Relaxed structures: P63/mmc SrCuAs(10-10) on P4/nmm PrOI(001)

1 cell of SrCuAs(10-10) on 2 of PrOI(001), with [1-210] along [100]; the film is strained by −3.2% and −3.6% in the plane and +1.7% along its normal. The learned potential PET-MAD placed the film on the substrate, for up to three pairs of terminations. DFT then relaxed up to 6 Å on each side of the interface, with the rest of the substrate held and the rest of the film rigid, and the same atoms of each slab alone.

The interface (12 As, 12 Cu, 8 I, 8 O, 8 Pr and 12 Sr atoms), relaxed in r2SCAN+rVV10:
60
Lattice="4.1046 0 0 0 8.2093 0 0 0 53.76" pbc="T T F"
I 2.054 4.103 6.708
I 2.054 8.208 6.708
Pr 0.004 2.047 8.645
Pr 0.004 6.152 8.645
O 2.055 2.049 9.853
O 0.004 4.103 9.854
O 2.055 6.154 9.853
O 0.004 8.208 9.854
Pr 2.052 0 11.07
Pr 2.052 4.105 11.07
I 0 2.052 12.949
I 0 6.157 12.949
I 2.052 0 16.071
I 2.052 4.105 16.071
Pr 0 2.052 17.949
Pr 0 6.157 17.949
O 2.053 2.038 19.128
O 0 4.104 19.093
O 2.053 6.17 19.128
O 0 0 19.169
Pr 2.053 4.104 20.279
Pr 2.053 -0.001 20.35
I 0.001 2.145 22.17
I 0.001 6.06 22.168
Cu 0.009 8.205 23.948
As 2.061 8.201 25.034
Sr 0.009 2.062 26.229
Sr 0.009 6.13 26.227
As 2.061 4.096 27.45
Cu 2.061 8.2 27.464
Cu 0.009 4.096 28.725
As 0.009 8.199 28.7
Sr 2.061 2.044 29.946
Sr 2.061 6.146 29.946
As 0.009 4.095 31.183
Cu 0.009 8.2 31.176
Cu 2.061 4.095 32.443
As 2.061 8.199 32.435
Sr 0.009 2.045 33.676
Sr 0.008 6.145 33.679
As 2.061 4.095 34.919
Cu 2.061 8.2 34.912
Cu 0.009 4.095 36.179
As 0.009 8.199 36.171
Sr 2.061 2.045 37.412
Sr 2.061 6.145 37.415
Cu 0.009 8.2 38.648
As 0.009 4.095 38.655
Cu 2.061 4.095 39.914
As 2.061 8.199 39.907
Sr 0.009 2.045 41.148
Sr 0.008 6.145 41.15
As 2.06 4.093 42.407
Cu 2.062 8.202 42.367
Cu 0.008 4.094 43.652
As 0.011 8.199 43.65
Sr 2.067 2.007 44.848
Sr 2.061 6.182 44.845
As 0.009 4.089 46.118
Cu 2.062 4.094 47.041

The strained slab of P63/mmc SrCuAs(10-10) alone (12 As, 12 Cu and 12 Sr atoms), relaxed in r2SCAN+rVV10:
36
Lattice="4.1046 0 0 0 8.2093 0 0 0 36" pbc="T T F"
Cu 0.013 8.194 6.516
As 2.065 8.192 7.425
Sr 0.013 2.064 8.688
Sr 0.013 6.111 8.686
As 2.065 4.088 9.912
Cu 2.065 8.192 9.884
As 0.013 8.192 11.137
Cu 0.013 4.089 11.18
Sr 2.065 2.035 12.392
Sr 2.065 6.141 12.393
As 0.013 4.088 13.63
Cu 0.013 8.193 13.623
Cu 2.065 4.088 14.89
As 2.066 8.193 14.882
Sr 0.013 2.038 16.123
Sr 0.013 6.139 16.126
As 2.066 4.088 17.366
Cu 2.065 8.193 17.359
Cu 0.013 4.088 18.625
As 0.013 8.193 18.618
Sr 2.066 2.038 19.859
Sr 2.065 6.139 19.861
As 0.013 4.088 21.102
Cu 0.013 8.193 21.094
Cu 2.065 4.088 22.361
As 2.066 8.193 22.354
Sr 0.013 2.038 23.595
Sr 0.013 6.139 23.597
Cu 2.067 8.196 24.813
As 2.064 4.087 24.854
Cu 0.012 4.088 26.099
As 0.015 8.193 26.097
Sr 2.071 2 27.295
Sr 2.065 6.176 27.292
As 0.014 4.083 28.565
Cu 2.067 4.088 29.488
